Relaxed structures: Fm-3m BaF2(110) on R-3m AgScO2(01-12)

3 cells of BaF2(110) on 4 of AgScO2(01-12), with [001] along [2-1-10]; the film is strained by +4.0% and −1.0% in the plane and −1.3% along its normal. The learned potential PET-MAD placed the film on the substrate, for up to three pairs of terminations. DFT then relaxed up to 6 Å on each side of the interface, with the rest of the substrate held and the rest of the film rigid, and the same atoms of each slab alone.

The interface (28 Ag, 27 Ba, 54 F, 56 O and 28 Sc atoms), relaxed in r2SCAN+rVV10:
193
Lattice="6.3988 0 0 0 12.9208 0 0 0 50.4" pbc="T T F"
O 3.198 3.623 7.194
O 6.398 3.623 7.194
O 3.198 10.083 7.194
O 6.398 10.083 7.194
Ag 3.199 1.649 7.774
Ag 6.398 1.649 7.774
Sc 1.601 4.682 7.784
Sc 4.8 4.682 7.784
Ag 3.199 8.11 7.774
Ag 6.398 8.11 7.774
Sc 1.601 11.142 7.784
Sc 4.8 11.142 7.784
O 0 6.079 8.219
O 3.2 6.079 8.219
O 0 12.54 8.219
O 3.2 12.54 8.219
O 1.6 4.469 9.797
O 4.8 4.469 9.797
O 1.6 10.929 9.797
O 4.8 10.929 9.797
Sc 0 5.757 10.303
Sc 3.199 5.757 10.303
Sc 0 12.217 10.303
Sc 3.199 12.217 10.303
Ag 1.601 2.486 10.379
Ag 4.8 2.486 10.379
Ag 1.601 8.946 10.379
Ag 4.8 8.946 10.379
O 1.601 0.5 10.914
O 4.8 0.5 10.914
O 1.601 6.96 10.914
O 4.8 6.96 10.914
O 0 5.272 12.374
O 3.199 5.272 12.374
O 0 11.732 12.374
O 3.199 11.732 12.374
Sc 1.6 0.061 12.964
Sc 4.799 0.061 12.964
Ag 0 3.292 12.964
Ag 3.199 3.292 12.964
Sc 1.6 6.522 12.964
Sc 4.799 6.522 12.964
Ag 0 9.752 12.964
Ag 3.199 9.752 12.964
O 0 1.311 13.555
O 3.199 1.311 13.555
O 0 7.772 13.555
O 3.199 7.772 13.555
O 1.6 6.064 15.029
O 4.799 6.064 15.029
O 1.6 12.525 15.029
O 4.799 12.525 15.029
Sc 0 0.854 15.62
Sc 3.199 0.854 15.62
Ag 1.6 4.084 15.62
Ag 4.799 4.084 15.62
Sc 0 7.314 15.62
Sc 3.199 7.314 15.62
Ag 1.6 10.544 15.62
Ag 4.799 10.544 15.62
O 1.6 2.103 16.21
O 4.799 2.103 16.21
O 1.6 8.564 16.21
O 4.799 8.564 16.21
O 0 0.396 17.684
O 3.199 0.396 17.684
O 0 6.856 17.684
O 3.199 6.856 17.684
Sc 1.6 1.646 18.275
Sc 4.799 1.646 18.275
Ag 0 4.876 18.275
Ag 3.199 4.876 18.275
Sc 1.6 8.106 18.275
Sc 4.799 8.106 18.275
Ag 0 11.336 18.275
Ag 3.199 11.336 18.275
O 0 2.896 18.865
O 3.199 2.896 18.865
O 0 9.356 18.865
O 3.199 9.356 18.865
O 1.614 1.188 20.345
O 4.797 1.186 20.346
O 1.594 7.648 20.312
O 4.792 7.643 20.312
Ag 1.521 5.613 20.724
Ag 4.896 5.599 20.708
Sc 3.191 8.941 20.917
Sc 6.387 8.908 20.9
Ag 1.575 12.124 20.894
Ag 4.819 12.121 20.897
Sc 0.007 2.387 20.984
Sc 3.208 2.42 20.973
O 1.607 3.669 21.47
O 4.811 3.658 21.472
O 1.577 10.149 21.474
O 4.8 10.149 21.482
Ag 3.241 6.453 22.744
O 3.183 8.508 22.942
O 6.38 8.511 22.93
O 0.025 2.073 23.1
O 3.201 2.076 23.18
Ag 6.389 6.549 23.293
Ag 3.198 12.894 23.313
Sc 1.546 9.756 23.536
Ag 0.002 0.013 23.557
Sc 1.586 3.507 23.552
Sc 4.845 3.47 23.571
Sc 4.816 9.755 23.557
O 0.01 4.663 23.873
O 3.226 4.694 23.863
O 3.18 10.931 24.001
O 6.385 10.922 24.067
F 1.625 8.639 25.549
F 4.672 8.659 25.568
F 4.861 3.397 25.73
F 1.624 3.638 25.804
Ba 3.074 6.31 25.82
Ba 3.12 1.621 26.235
F 1.558 12.605 26.389
F 4.681 12.602 26.387
Ba 3.118 10.632 26.495
Ba 6.326 3.96 27.93
F 1.516 6.182 27.911
F 4.685 6.159 27.871
Ba 6.301 8.305 27.988
F 1.495 1.895 28.288
F 4.731 1.898 28.296
Ba 6.314 12.633 28.303
F 1.395 10.373 28.398
F 4.825 10.382 28.407
F 1.482 4.055 30.249
F 4.745 4.061 30.247
Ba 3.109 6.126 30.249
F 4.737 8.208 30.243
F 1.483 8.214 30.253
Ba 3.113 1.887 30.366
Ba 3.108 10.408 30.413
F 1.58 12.605 30.404
F 4.645 12.605 30.404
F 1.51 1.833 32.47
F 4.71 1.833 32.47
Ba 6.309 3.987 32.47
F 1.51 6.141 32.47
F 4.71 6.141 32.47
Ba 6.309 8.294 32.47
F 1.51 10.447 32.47
F 4.71 10.447 32.47
Ba 6.309 12.601 32.47
Ba 3.11 1.833 34.617
F 1.51 3.987 34.617
F 4.71 3.987 34.617
Ba 3.11 6.141 34.617
F 1.51 8.294 34.617
F 4.71 8.294 34.617
Ba 3.11 10.447 34.617
F 1.51 12.601 34.617
F 4.71 12.601 34.617
F 1.51 1.833 36.765
F 4.71 1.833 36.765
Ba 6.309 3.987 36.765
F 1.51 6.141 36.765
F 4.71 6.141 36.765
Ba 6.309 8.294 36.765
F 1.51 10.447 36.765
F 4.71 10.447 36.765
Ba 6.309 12.601 36.765
Ba 3.111 1.833 38.897
F 1.508 3.985 38.934
F 4.718 3.986 38.935
Ba 3.111 6.14 38.897
F 1.508 8.292 38.934
F 4.718 8.293 38.935
Ba 3.111 10.447 38.897
F 1.508 12.599 38.934
F 4.718 12.6 38.935
F 1.516 1.83 41.057
F 4.705 1.83 41.056
F 1.516 6.137 41.057
F 4.705 6.137 41.056
F 1.516 10.444 41.057
F 4.705 10.444 41.056
Ba 6.31 3.983 41.16
Ba 6.31 8.29 41.16
Ba 6.31 12.597 41.16
Ba 3.111 1.828 43.072
Ba 3.111 6.135 43.072
Ba 3.111 10.442 43.072
F 1.653 3.979 43.171
F 4.574 3.981 43.173
F 1.653 8.286 43.171
F 4.574 8.288 43.173
F 1.653 12.593 43.171
F 4.574 12.595 43.173

The strained slab of Fm-3m BaF2(110) alone (27 Ba and 54 F atoms), relaxed in r2SCAN+rVV10:
81
Lattice="6.3988 0 0 0 12.9208 0 0 0 30.24" pbc="T T F"
F 1.656 3.988 6.566
F 4.577 3.989 6.563
F 1.653 8.296 6.566
F 4.577 8.299 6.565
F 1.654 12.602 6.563
F 4.573 12.603 6.562
Ba 3.111 1.837 6.664
Ba 3.115 6.144 6.667
Ba 3.113 10.449 6.666
Ba 6.311 3.992 8.576
Ba 6.313 8.299 8.576
Ba 6.31 12.607 8.575
F 1.515 1.841 8.68
F 4.707 1.839 8.68
F 1.515 6.145 8.682
F 4.708 6.145 8.681
F 1.517 10.453 8.681
F 4.708 10.452 8.683
Ba 3.111 1.841 10.845
F 1.506 3.993 10.81
F 4.716 3.994 10.807
Ba 3.111 6.148 10.845
F 1.507 8.301 10.809
F 4.718 8.3 10.806
Ba 3.11 10.455 10.843
F 1.506 12.607 10.807
F 4.718 12.608 10.805
F 1.511 1.841 12.975
F 4.71 1.841 12.975
Ba 6.31 3.995 12.975
F 1.511 6.148 12.975
F 4.71 6.148 12.975
Ba 6.31 8.302 12.975
F 1.511 10.455 12.975
F 4.71 10.455 12.975
Ba 6.31 12.609 12.975
Ba 3.11 1.841 15.122
F 1.511 3.995 15.122
F 4.71 3.995 15.122
Ba 3.11 6.148 15.122
F 1.511 8.302 15.122
F 4.71 8.302 15.122
Ba 3.11 10.455 15.122
F 1.511 12.609 15.122
F 4.71 12.609 15.122
F 1.511 1.841 17.27
F 4.71 1.841 17.27
Ba 6.31 3.995 17.27
F 1.511 6.148 17.27
F 4.71 6.148 17.27
Ba 6.31 8.302 17.27
F 1.511 10.455 17.27
F 4.71 10.455 17.27
Ba 6.31 12.609 17.27
Ba 3.111 1.841 19.402
F 1.508 3.993 19.439
F 4.719 3.994 19.441
Ba 3.111 6.148 19.402
F 1.508 8.3 19.439
F 4.719 8.301 19.441
Ba 3.111 10.455 19.402
F 1.508 12.607 19.439
F 4.719 12.608 19.441
F 1.516 1.838 21.563
F 4.705 1.838 21.561
F 1.516 6.145 21.563
F 4.705 6.145 21.561
F 1.516 10.452 21.563
F 4.705 10.452 21.561
Ba 6.31 3.991 21.665
Ba 6.31 8.298 21.665
Ba 6.31 12.605 21.665
Ba 3.111 1.836 23.577
Ba 3.111 6.143 23.577
Ba 3.111 10.45 23.577
F 1.653 3.987 23.676
F 4.574 3.989 23.678
F 1.653 8.294 23.676
F 4.574 8.296 23.678
F 1.653 12.601 23.676
F 4.574 12.603 23.678
